Relaxed structures: amorphous SiO2/HfO2 with an oxide layer of 75% W and 25% Gd

Each slab has the added oxide between SiO2 below and HfO2 above. Learned potentials melted, quenched and relaxed it. DFT then relaxed only its middle, for up to 12 steps.

A slab (Gd2Hf24O117Si24W6), relaxed in r2SCAN:
173
Lattice="10.5 0 0 0 10.5 0 0 0 30" pbc="T T F"
O 7.487 4.775 5.017
O 4.785 4.361 5.126
O 6.222 2.207 5.289
O 2.153 3.563 5.486
O 9.976 4.324 5.451
O 9.567 6.902 5.482
Si 6.265 3.812 5.575
O 1.538 8.068 5.702
O 0.274 1.742 5.776
Si 8.825 5.439 5.78
O 6.051 10.086 5.849
O 8.296 1.01 5.943
O 9.984 9.557 5.871
Si 0.625 3.317 6.021
Si 3.409 4.463 6.009
O 2.889 5.972 6.031
O 4.306 8.141 6.106
Si 10.488 8.053 6.22
Si 6.728 1.001 6.273
Si 9.77 0.587 6.364
Si 2.859 7.511 6.471
Si 5.507 8.925 6.852
O 6.395 3.799 7.196
O 8.242 5.737 7.266
O 6.797 7.999 7.29
O 3.838 4.085 7.543
O 0.604 3.731 7.575
O 6.477 1.127 7.901
O 0.049 7.833 7.872
O 9.853 0.628 7.971
Si 7.15 6.618 8.084
O 2.609 7.785 8.055
Si 5.287 4.387 8.205
O 4.895 9.647 8.171
O 5.663 5.964 8.271
Si 5.334 0.525 8.875
Si 1.29 8.203 8.861
O 3.973 1.472 9.061
Si 0.512 3.396 9.156
O 1.273 9.77 9.215
Si 0.339 0.592 9.252
O 1.218 1.931 9.322
O 7.724 6.773 9.587
O 5.43 3.816 9.701
O 9.578 3.314 9.847
O 1.398 4.553 9.932
O 1.413 7.257 10.149
O 3.369 0.844 10.326
O 5.853 0.422 10.414
O 9.552 8.404 10.424
O 9.873 0.517 10.562
Si 0.988 5.859 10.767
Si 8.759 7.029 10.782
O 9.855 5.835 10.98
Si 5.548 3.821 11.309
Si 4.634 0.923 11.396
Si 9.414 9.715 11.378
O 4.497 5.028 11.848
O 7.837 9.733 11.805
O 4.904 2.432 11.897
Gd 9.033 3.387 11.93
O 6.995 4.079 11.891
O 1.728 5.874 12.223
O 8.076 7.173 12.246
O 4.295 10.405 12.6
O 10.217 9.515 12.761
O 5.918 8.345 12.905
Si 7.501 8.558 12.896
O 3.502 7.792 13.012
O 9.008 1.467 13.198
O 0.054 4.2 13.316
W 3.836 5.976 13.277
Si 4.555 9.025 13.409
Si 1.062 5.334 13.669
W 9.545 0.149 14.25
O 2.601 5.014 14.287
O 8.109 9.053 14.315
O 5.137 6.044 14.377
O 0.576 6.614 14.514
O 0.749 0.555 14.711
O 4.594 9.229 14.988
O 8.352 3.582 15.415
O 3.108 0.974 15.539
O 5.715 2.303 15.622
O 8.683 0.542 15.77
Si 0.768 7.466 15.894
O 10.364 8.865 15.91
O 2.227 8.232 15.972
Hf 1.693 10.184 16.294
W 4.665 0.902 16.478
W 7.075 3.245 16.523
O 6.587 7.507 16.84
Gd 8.2 9.066 16.814
Hf 4.729 8.312 16.852
O 6.044 10.164 16.942
O 0.351 6.543 17.124
O 6.633 4.806 17.286
O 3.729 6.581 17.368
O 3.512 9.975 17.517
O 0.518 0.638 17.649
O 7.475 2.104 17.872
O 4.383 1.865 17.983
Hf 6.969 6.478 18.636
O 8.709 7.578 18.597
O 3.049 4.52 18.886
O 5.163 7.896 18.85
O 0.624 4.25 19.009
Hf 10.383 6.068 18.993
O 8.656 10.089 18.988
W 3.631 6.188 19.137
O 8.514 5.12 19.239
W 0.041 0.604 19.439
O 1.726 9.736 19.369
O 5.38 5.437 19.535
O 1.832 6.748 19.472
O 5.341 0.008 19.586
Hf 3.371 0.725 19.556
Hf 7.148 0.916 19.557
O 1.52 1.728 20.044
O 9.199 1.882 20.025
O 3.824 2.43 20.526
O 6.779 2.553 20.52
Hf 1.835 3.719 20.491
O 7.016 7.6 20.537
Hf 8.74 8.655 20.584
Hf 8.665 3.77 20.737
O 3.684 7.502 20.747
O 10.379 7.494 20.66
Hf 5.33 8.797 20.715
Hf 5.233 3.846 20.833
Hf 1.78 8.399 20.809
O 3.492 10 21.227
O 7.183 10.099 21.213
O 10.404 10.088 21.159
O -0.001 4.611 21.287
O 3.445 4.901 21.271
O 7.04 4.822 21.351
O 1.768 3.605 22.865
O 5.271 3.602 22.863
O 8.766 3.604 22.862
O 1.773 8.855 22.869
O 5.266 8.853 22.863
O 8.768 8.853 22.866
O 1.768 0.883 23.061
O 5.266 0.881 23.062
O 8.768 0.88 23.059
O 1.769 6.133 23.06
O 5.269 6.13 23.057
O 8.769 6.132 23.06
Hf 0.018 5.02 23.347
Hf 3.518 5.018 23.346
Hf 7.018 5.018 23.346
Hf 7.016 10.268 23.348
Hf 0.018 10.27 23.35
Hf 3.517 10.268 23.351
Hf 1.768 2.356 24.45
Hf 8.767 2.356 24.447
Hf 5.269 7.605 24.448
Hf 5.268 2.356 24.45
Hf 1.77 7.604 24.452
Hf 8.769 7.605 24.451
O 0.015 3.652 24.821
O 3.519 3.651 24.822
O 7.018 3.652 24.824
O 0.017 8.901 24.825
O 3.521 8.9 24.828
O 7.016 8.901 24.822
O 0.017 1.211 24.874
O 3.516 1.209 24.876
O 7.018 1.21 24.872
O 0.019 6.459 24.874
O 3.52 6.457 24.872
O 7.019 6.459 24.872

A slab (Gd2Hf24O117Si24W6), relaxed in r2SCAN:
173
Lattice="10.5 0 0 0 10.5 0 0 0 31" pbc="T T F"
O 8.751 1.072 5.488
O 0.899 1.515 5.604
O 9.747 3.645 5.695
O 7.981 8.925 5.765
O 6.188 0.344 5.965
O 3.649 1.097 6.019
O 9.071 6.394 5.972
Si 9.928 2.061 6.075
Si 7.746 10.481 6.205
O 7.373 4.471 6.344
Si 8.949 4.845 6.477
Si 2.13 1.106 6.603
Si 8.864 7.868 6.647
O 10.311 8.581 6.726
Si 5.07 1.144 6.818
O 5.533 2.681 6.984
O 1.906 10.106 7.179
Si 6.373 3.944 7.494
O 9.815 1.931 7.704
O 2.064 2.247 7.736
O 8.029 0.079 7.811
O 5.334 5.141 7.835
Si 0.784 9.171 7.863
O 9.45 4.824 8.034
O 8.181 7.773 8.132
O 4.922 0.519 8.318
O 1.421 7.861 8.548
Si 9.256 0.728 8.643
O 7.304 3.575 8.788
O 10.433 10.126 8.875
O 3.167 4.187 8.985
Si 4.35 5.271 9.104
Si 2.384 2.801 9.2
O 3.718 6.763 9.183
Si 8.532 4.493 9.341
Si 8.107 7.449 9.71
Si 2.288 7.274 9.757
Si 4.614 0.854 9.871
O 7.924 5.876 9.874
O 3.232 1.679 9.983
O 8.738 1.264 10.053
O 1.081 3.002 10.093
O 5.244 4.971 10.403
O 5.736 1.815 10.544
O 9.419 8 10.531
O 9.303 3.956 10.633
O 1.667 6.003 10.561
O 6.837 8.008 10.577
O 4.495 10.042 10.812
O 2.32 8.445 10.87
Si 0.136 3.367 11.337
Si 8.819 1.202 11.679
Si 5.097 4.955 12.005
Si 9.374 8.653 12.032
O 8.851 10.147 12.034
O 10.14 2.038 12.126
Si 5.959 2.055 12.141
Si 2.015 5.544 12.102
Si 6.636 7.672 12.169
O 0.882 4.406 12.341
O 3.504 4.958 12.303
O 7.517 1.795 12.404
Si 1.94 8.427 12.45
O 5.961 6.239 12.531
Si 4.542 9.939 12.451
O 5.643 3.564 12.594
O 0.351 8.716 12.688
O 8.195 7.741 12.829
O 5.671 8.817 12.752
O 4.928 0.99 12.904
O 2.061 6.902 13
O 3.038 9.513 13.028
O 1.549 2.692 14.83
O 7.826 10.038 14.867
O 4.94 9.948 15.008
O 0.344 5.374 15.082
O 7.992 4.68 15.215
Gd 3.298 1.136 15.306
Gd 8.842 6.627 15.294
O 6.943 2.215 15.791
W 6.483 9.555 15.842
W 0.816 3.877 15.936
O 6.757 7.716 15.995
O 4.055 2.903 16.061
O 1.352 10.462 16.113
O 9.741 3.218 16.504
W 7.668 3.517 16.627
O 10.122 7.741 16.614
O 3.54 0.246 17.31
O 2 4.201 17.27
O 6.195 4.562 17.305
O 2.273 8.096 17.286
O 6.449 10.47 17.394
O 8.447 6.109 17.514
Hf 4.188 3.898 17.719
O 4.322 6.157 17.683
W 1.689 10.217 17.837
Hf 6.503 6.649 17.995
O 8.055 2.807 18.296
O 5.182 8.436 18.319
W 9.579 7.653 18.351
O 1.293 1.325 18.499
W 3.482 7.62 18.496
O 4.869 2.208 18.621
O 7.949 8.319 18.595
O 0.221 9.198 18.623
Hf 4.965 0.099 18.828
O 2.993 9.511 19.279
O 3.713 4.215 19.728
O 10.148 6.541 19.684
O 6.377 6.208 19.806
O 2.835 6.788 19.919
O 6.55 0.933 20.017
O 9.919 1.072 20.165
Hf 8.236 2.303 20.215
O 3.038 1.489 20.413
Hf 1.056 2.357 20.439
O 9.719 3.625 20.607
Hf 4.845 2.698 20.686
O 6.762 3.56 20.787
O 4.886 9.628 20.83
O 1.507 4.106 21.289
Hf 3.096 5.4 21.518
Hf 10.205 5.417 21.509
O 8.322 9.23 21.474
O 1.305 9.39 21.47
Hf 6.386 5.402 21.622
Hf 3.038 10.35 21.555
Hf 10.029 10.239 21.669
Hf 6.658 10.283 21.684
O 4.648 4.123 22.029
O 8.317 6.068 22.022
O 1.148 1.334 22.106
O 8.184 1.268 22.086
O 1.306 6.454 22.122
O 4.772 6.604 22.088
O 4.877 1.249 22.156
O 3.03 0.057 23.712
O 6.534 0.056 23.713
O 10.028 0.062 23.715
O 3.028 5.305 23.717
O 6.529 5.307 23.715
O 10.036 5.313 23.72
O 3.031 2.583 23.909
O 6.533 2.583 23.909
O 10.031 2.59 23.906
O 3.031 7.832 23.911
O 6.533 7.833 23.91
O 10.033 7.839 23.909
Hf 1.279 1.472 24.195
Hf 4.781 1.47 24.197
Hf 8.283 1.471 24.198
Hf 1.281 6.72 24.203
Hf 4.781 6.719 24.2
Hf 8.283 6.722 24.199
Hf 3.03 4.055 25.3
Hf 6.532 4.054 25.298
Hf 10.032 4.056 25.301
Hf 3.032 9.306 25.297
Hf 6.533 9.306 25.298
Hf 10.032 9.308 25.299
O 1.28 0.101 25.668
O 4.781 0.098 25.669
O 8.28 0.099 25.673
O 1.279 2.906 25.724
O 4.782 2.906 25.723
O 8.283 2.907 25.726
O 1.282 5.349 25.68
O 4.78 5.348 25.673
O 8.279 5.348 25.67
O 1.282 8.16 25.727
O 4.782 8.157 25.724
O 8.283 8.157 25.726

A slab (Gd2Hf24O117Si24W6), relaxed in r2SCAN:
173
Lattice="10.5 0 0 0 10.5 0 0 0 31" pbc="T T F"
O 8.5 3.417 5.16
O 6.526 1.433 5.678
Si 7.221 2.867 6.08
O 3.839 0.305 6.248
O 5.876 3.805 6.293
Si 9.366 3.855 6.549
Si 5.399 0.698 6.645
O 9.153 5.465 6.702
O 0.466 3.497 6.769
O 6.089 9.77 6.912
O 1.533 9.385 7.099
Si 2.679 0.043 7.396
O 8.234 2.994 7.432
O 3.312 3.668 7.393
O 7.688 7.738 7.49
O 1.906 1.447 7.628
Si 4.943 3.433 7.603
Si 1.785 3.06 7.695
O 5.182 1.82 7.835
Si 8.811 6.591 7.823
O 10.291 7.312 8.015
Si 6.584 8.789 8.08
Si 1.046 8.331 8.278
O 2.461 7.602 8.721
O 5.242 8.067 8.702
O 3.459 9.999 8.742
O 5.672 4.279 8.783
O 8.081 5.749 9.02
O 7.314 9.8 9.129
O 1.367 3.552 9.191
Si 3.756 8.474 9.274
O 0.505 9.265 9.492
Si 6.916 4.825 9.693
O 7.77 3.591 10.307
Si 7.664 9.869 10.691
Si 1.257 3.354 10.777
O 3.726 8.361 10.888
Si 10.387 8.648 10.888
O 8.768 8.695 10.931
O 6.252 5.63 10.956
O 10.252 2.811 11.099
O 0.357 7.119 11.068
O 8.378 0.739 11.228
O 2.401 2.338 11.31
Si 8.902 3.648 11.449
O 1.433 4.792 11.479
O 6.298 9.796 11.496
O 4.507 3.873 11.692
O 9.342 5.14 11.847
O 4.677 1.168 12.028
Si 0.322 5.836 12.065
Si 3.768 2.505 12.157
Si 5.306 5.194 12.202
O 0.442 9.478 12.156
Si 3.899 8.008 12.464
O 4.354 6.449 12.616
O 8.162 2.893 12.729
Si 8.33 1.261 12.752
Si 5.513 10.481 12.823
O 4.909 9.004 13.221
O 2.5 8.328 13.263
O 6.996 0.615 13.497
O 9.662 0.934 13.548
O 6.174 4.745 13.53
Si 1.295 9.354 13.505
O 0.615 6.131 13.593
O 3.451 2.721 13.737
O 1.62 0.376 14.001
O 4.837 0.531 14.529
Si 0.4 1.399 14.5
O 0.673 2.944 14.562
O 8.736 4.925 14.705
O 0.336 8.771 14.801
Si 4.21 1.994 14.944
W 7.253 4.005 14.913
O 5.66 2.646 15.315
O 8.016 2.392 15.396
Gd 0.445 4.931 15.365
O 8.276 9.927 15.444
Hf 6.709 0.77 15.724
O 10.474 0.757 15.975
W 9.848 9.489 16.167
O 3.356 2.045 16.293
O 6.689 4.836 16.403
O 5.533 9.478 16.52
O 2.164 4.462 16.842
O 9.683 4.134 17.189
O 9.091 8.166 17.203
O 0.963 6.864 17.254
O 7.289 0.802 17.593
O 2.965 8.782 17.605
O 4.335 6.584 17.651
W 3.016 3.261 17.789
W 4.834 8.431 17.776
O 0.528 9.762 17.795
O 4.794 3.632 17.907
O 6.51 7.42 18.028
Hf 5.837 5.377 18.204
O 2.03 1.817 18.341
W 1.422 8.029 18.458
O 7.936 5.437 18.744
O 9.709 2.011 18.824
W 9.036 3.839 18.795
Hf 8.266 7.529 19.008
Hf 0.773 0.724 19.351
Hf 8.002 0.83 19.395
O 4.987 9.266 19.351
O 7.513 2.934 19.502
O 2.749 3.947 19.577
O 10.344 8.107 19.553
O 7.678 9.298 19.631
O 2.331 7.151 19.754
O 10.108 4.577 20.021
O 2.154 9.853 20.111
O 5.678 4.879 20.15
O 9.691 0.061 20.456
O 6.345 7.451 20.749
O 6.542 0.829 20.78
O 1.411 1.807 21.039
O 8.768 7.008 20.996
Hf 6.13 9.355 21.177
Gd 6.008 2.871 21.389
O 3.94 1.886 21.47
Hf 2.577 3.495 21.465
Hf 9.683 8.783 21.541
Hf 2.404 7.821 21.701
Hf 2.665 0.407 21.752
Hf 9.717 5.475 21.823
Hf 5.743 5.96 21.801
O 3.985 6.792 21.979
O 0.599 7.017 21.96
O 4.187 9.55 22.12
O 0.906 4.369 22.242
O 7.742 4.685 22.201
O 4.367 4.281 22.257
O 7.871 9.389 22.253
O 1.026 9.543 22.278
O 2.57 2.914 23.843
O 6.066 2.918 23.845
O 9.572 2.922 23.841
O 2.571 8.166 23.834
O 6.071 8.17 23.838
O 9.571 8.172 23.842
O 2.572 0.193 24.036
O 6.073 0.197 24.031
O 9.572 0.198 24.028
O 2.571 5.44 24.03
O 6.072 5.445 24.032
O 9.57 5.449 24.039
Hf 0.818 4.33 24.324
Hf 4.321 4.325 24.324
Hf 7.822 4.332 24.326
Hf 0.821 9.58 24.32
Hf 4.323 9.579 24.32
Hf 7.822 9.581 24.32
Hf 2.572 1.663 25.427
Hf 6.072 1.663 25.426
Hf 9.573 1.665 25.422
Hf 2.572 6.914 25.417
Hf 6.072 6.916 25.421
Hf 9.572 6.919 25.427
O 0.82 0.515 25.849
O 4.324 0.516 25.848
O 7.822 0.515 25.849
O 0.817 2.957 25.799
O 4.317 2.958 25.803
O 7.823 2.957 25.796
O 0.823 5.768 25.85
O 4.321 5.767 25.844
O 0.824 8.209 25.793
O 4.321 8.208 25.792
O 7.821 8.21 25.794
O 7.819 5.769 25.855

A slab (Gd2Hf24O117Si24W6), relaxed in r2SCAN:
173
Lattice="10.5 0 0 0 10.5 0 0 0 30" pbc="T T F"
O 1.021 2.878 5.133
O 8.848 3.365 5.112
O 9.662 0.844 5.263
O 3.728 3.622 5.298
O 1.872 5.429 5.319
O 8.555 5.945 5.342
O 8.934 8.699 5.26
O 5.6 1.878 5.601
O 6.349 4.383 5.594
Si 10.038 2.383 5.652
Si 2.183 3.877 5.728
Si 7.954 4.515 5.859
O 3.03 7.819 5.947
Si 5.149 3.364 6.046
Si 8.817 10.15 5.995
Si 9.135 7.288 6.061
O 4.617 9.996 6.115
O 7.244 10.468 6.112
O 0.26 7.228 6.239
Si 1.817 6.752 6.275
Si 5.798 0.552 6.491
Si 4.233 8.568 6.782
O 5.679 7.827 6.977
O 10.024 2.492 7.28
O 2.139 3.711 7.349
O 8.223 7.359 7.42
O 8.171 4.303 7.474
O 9.385 9.998 7.496
O 4.959 3.397 7.674
O 2.187 6.271 7.786
O 5.723 0.973 8.073
Si 6.803 7.678 8.146
Si 9.48 3.697 8.222
O 0.044 4.913 8.325
O 3.749 8.803 8.296
O 1.15 9.013 8.293
Si 1.66 4.864 8.381
Si 10.202 9.527 8.777
Si 5.391 2.38 8.853
O 6.882 9.081 8.901
O 6.399 6.515 9.174
Si 2.485 9.016 9.264
O 10.273 0.497 9.534
O 9.296 3.115 9.712
O 4.163 2.005 9.837
O 6.502 3.074 9.836
O 2.165 4.521 9.879
O 2.622 10.438 10.029
O 9.584 8.889 10.193
Si 6.634 9.487 10.446
O 2.443 7.94 10.466
O 7.723 0.141 10.705
Si 3.916 0.636 10.674
O 5.174 10.134 10.659
Si 9.368 0.011 10.844
Si 6.081 6.592 10.755
O 4.501 6.417 11.049
Si 9.612 2.866 11.285
Si 6.764 3.684 11.335
O 6.593 8.061 11.277
O 6.784 5.296 11.392
Si 1.848 4.425 11.478
Si 3.124 7.042 11.608
O 0.378 3.792 11.729
O 9.823 1.33 11.751
O 8.201 3.293 11.998
O 2.008 5.942 12.026
O 3.734 1.118 12.213
O 5.588 3.118 12.295
O 2.944 3.593 12.323
O 9.202 9.735 12.618
Si 4.131 2.604 12.744
O 3.606 7.837 13.003
O 9.179 7.567 14.008
O 9.226 1.26 14.404
O 4.27 2.541 14.389
W 9.213 9.988 14.375
O 10.415 4.958 14.832
O 0.402 9.545 14.81
O 7.833 5.241 14.905
W 3.697 7.442 14.851
O 3.088 5.794 15.051
W 9.216 6.356 15.248
Gd 8.767 3.219 15.259
O 7.612 9.481 15.265
O 2.586 8.577 15.545
O 5.343 7.787 15.587
W 4.851 2.309 16.137
O 6.627 2.652 16.067
O 0.323 7.023 16.362
O 4.417 0.652 16.593
Gd 1.346 5.115 16.715
O 8.341 7.12 16.808
Hf 0.876 9.029 16.786
Hf 6.837 8.565 16.886
O 9.749 10.174 17.011
O 3.932 3.523 17.15
O 9.825 3.615 17.061
O 3.067 6.856 17.441
O 2.287 9.889 17.832
O 5.744 7.314 18.241
O 5.854 9.77 18.189
O 8.043 1.709 18.639
O 5.229 2.082 18.618
O 0.137 5.469 18.635
O 8.077 8.768 18.618
Hf 3.966 0.064 18.703
O 2.79 1.89 18.749
O 2.552 4.731 18.711
O 0.27 8.442 18.726
O 0.033 1.71 18.843
O 8.121 5.218 18.813
Hf 9.257 0.075 18.913
Hf 9.199 3.395 18.941
W 4.068 6.848 18.918
O 5.015 5.035 18.954
Hf 9.183 6.972 18.991
W 3.857 3.405 19.23
O 3.817 8.63 19.419
Hf 6.514 8.844 20.098
Hf 6.626 1.672 20.177
Hf 6.691 5.308 20.243
O 2.507 6.822 20.219
Hf 1.362 1.643 20.268
Hf 1.243 5.216 20.269
Hf 1.572 8.739 20.259
O 2.549 0.003 20.412
O 7.604 3.446 20.424
O 7.712 7.087 20.41
O 7.718 10.438 20.405
O 5.203 0.071 20.585
O 10.463 3.548 20.614
O 0.017 10.359 20.614
O 5.064 3.345 20.693
O 2.572 3.4 20.669
O 5.215 6.908 20.704
O 10.445 6.894 20.712
O 1.088 1.715 22.308
O 6.34 1.718 22.327
O 1.088 5.21 22.311
O 6.338 5.217 22.326
O 1.088 8.716 22.309
O 6.341 8.712 22.326
O 3.812 1.714 22.514
O 9.059 1.711 22.511
O 3.814 5.211 22.517
O 9.059 5.213 22.505
O 3.815 8.716 22.516
O 9.06 8.711 22.502
Hf 4.93 3.462 22.812
Hf 10.177 3.463 22.789
Hf 4.931 6.964 22.81
Hf 10.179 6.962 22.789
Hf 4.929 10.465 22.809
Hf 10.177 10.462 22.788
Hf 2.336 1.712 23.897
Hf 7.595 1.71 23.909
Hf 2.34 5.209 23.899
Hf 7.596 5.212 23.906
Hf 2.34 8.713 23.897
Hf 7.597 8.709 23.904
O 1.045 3.462 24.264
O 3.487 3.46 24.334
O 6.301 3.466 24.286
O 8.744 3.463 24.322
O 1.046 6.963 24.264
O 3.486 6.962 24.326
O 6.3 6.964 24.285
O 8.744 6.962 24.32
O 1.044 10.468 24.263
O 3.485 10.463 24.33
O 6.3 10.465 24.281
O 8.743 10.456 24.322

A slab (Gd2Hf24O117Si24W6), relaxed in r2SCAN:
173
Lattice="10.5 0 0 0 10.5 0 0 0 31" pbc="T T F"
O 0.058 4.29 5.39
O 0.013 8.662 5.382
O 9.067 2.102 5.498
O 8.322 10.027 5.461
O 1.52 6.485 5.633
O 8.272 7.332 5.655
O 2.578 8.879 5.721
O 6.614 1.457 5.779
O 2.605 4.09 5.755
O 8.034 4.657 5.852
Si 9.034 8.709 6.031
Si 8.101 0.973 6.134
Si 9.26 3.594 6.059
Si 1.323 4.971 6.129
Si 1.286 8.006 6.11
O 4.821 10.1 6.145
O 4.25 2.17 6.239
O 4.728 7.453 6.276
Si 5.319 1.043 6.635
O 4.949 4.838 6.577
Si 3.943 8.838 6.572
Si 3.852 3.66 6.667
Si 8.076 6.075 6.659
Si 5.199 6.271 7.282
O 6.773 6.34 7.543
O 9.481 3.463 7.676
O 9.29 6.03 7.74
O 1.049 8.034 7.723
O 9.126 8.83 7.656
O 8.233 0.871 7.757
O 1.112 4.947 7.758
O 5.707 0.946 8.225
O 3.523 3.583 8.227
O 3.565 8.89 8.151
Si 10.117 4.784 8.38
O 4.507 6.543 8.729
Si 10.39 8.672 8.658
Si 7.152 0.854 8.976
O 1.491 1.993 9.004
O 0.367 10.097 9.264
Si 2.755 2.939 9.438
Si 3.84 7.883 9.386
O 7.377 2.15 9.934
O 10.046 7.718 9.909
Si 0.71 0.973 10.014
O 10.026 4.682 9.959
O 7.358 10.068 9.985
O 3.752 2 10.324
O 2.605 7.378 10.31
O 2.272 4.136 10.409
O 4.719 8.825 10.378
O 9.875 1.669 10.565
Si 8.436 2.078 11.17
O 1.685 0.744 11.309
Si 9.697 4.672 11.544
Si 9.871 7.649 11.516
Si 7.586 9.861 11.613
Si 3.102 1.455 11.712
O 8.557 3.549 11.845
O 9.256 6.188 11.929
Si 2.414 7.261 11.932
O 8.815 8.826 11.923
Si 4.638 9.289 11.931
Si 2.111 4.228 12.015
O 7.956 0.866 12.159
O 0.866 7.741 12.197
O 4.072 0.294 12.287
O 6.222 9.324 12.35
O 0.525 4.225 12.364
O 2.658 5.714 12.438
O 2.811 2.837 12.603
O 3.583 8.215 12.605
O 1.827 8.279 15.085
O 9.186 10.257 15.088
O 5.09 4.813 15.468
O 10.351 3.112 15.565
W 8.861 10.14 16.747
W 1.764 8.559 16.764
O 7.645 8.772 16.917
O 7.668 0.958 17.132
O 2.085 10.303 17.093
W 0.162 2.735 17.203
W 5.217 4.981 17.153
O 10.152 1.028 17.521
O 1.959 2.873 17.486
O 5.826 6.655 17.525
O 10.331 8.86 17.475
O 7.106 4.312 17.592
O 1.352 6.883 17.711
O 3.436 8.154 17.657
O 3.463 5.284 17.796
O 4.871 3.239 17.996
O 9.795 3.968 18.241
O 5.38 10.211 18.304
Hf 6.289 8.502 18.407
O 8.773 6.416 18.617
Gd 6.308 1.704 18.702
Hf 10.434 7.428 19.031
Gd 3.244 10.108 19.035
Hf 3.068 3.38 19.067
W 8.091 4.732 19.08
Hf 3.034 6.759 19.246
O 7.686 9.243 19.648
O 1.157 0.683 19.845
O 8.03 2.998 19.839
O 4.853 7.897 19.843
O 1.83 8.411 19.777
O 3.9 1.699 19.863
O 1.12 5.956 19.968
O 6.677 5.314 20.058
O 3.661 4.918 20.204
O 1.429 3.207 20.362
O 10.025 8.231 20.874
O 6.32 1.484 20.971
O 9.043 5.275 20.986
O 9.23 0.655 21.223
O 3.515 9.782 21.323
W 0.682 1.403 21.363
Hf 8.478 9.238 21.418
Hf 0.464 4.816 21.47
O 3.218 7.064 21.665
O 7.099 7.808 21.747
Hf 4.439 1.176 21.776
Hf 7.977 2.197 21.807
O 10.028 2.941 21.835
Hf 1.661 8.404 21.84
Hf 4.975 8.227 21.89
Hf 7.359 5.803 22.037
Hf 3.777 4.934 22.191
O 2.255 1.538 22.281
O 5.418 6.176 22.314
O 0.682 10.108 22.381
O 4.561 3.11 22.481
O 5.656 10.146 22.513
O 0.803 6.727 22.63
O 7.086 3.784 22.738
O 1.923 4.319 22.806
O 7.724 1.121 23.574
O 2.663 8.981 23.787
O 10.371 1.502 23.894
O 10.055 4.774 23.967
O 7.795 5.846 24.018
O 4.378 5.061 24.134
O 7.967 8.677 24.074
O 5.283 8.435 24.215
Hf 0.886 3.229 24.38
Hf 5.87 3.542 24.401
Hf 1.171 10.384 24.415
Hf 6.312 10.28 24.483
O 5.175 1.62 24.556
Hf 0.778 6.491 24.637
O 0.32 8.46 24.752
O 2.199 1.78 24.907
Hf 6.449 6.964 25.163
Hf 8.869 1.465 25.326
O 7.503 2.961 25.447
O 1.814 4.686 25.386
Hf 8.658 4.773 25.543
Hf 3.657 8.6 25.618
O 6.38 5.036 25.849
O 2.361 7.014 25.844
Hf 9.042 8.744 25.784
O 10.19 0.016 25.936
Hf 3.668 5.273 25.949
Hf 3.784 1.371 25.989
O 9.966 3.154 25.968
O 9.741 6.433 26.029
O 7.692 10.422 25.991
O 2.463 10.163 26.148
O 4.976 10.181 26.109
O 4.746 6.986 26.382
O 4.115 3.321 26.463
O 7.508 7.722 26.556
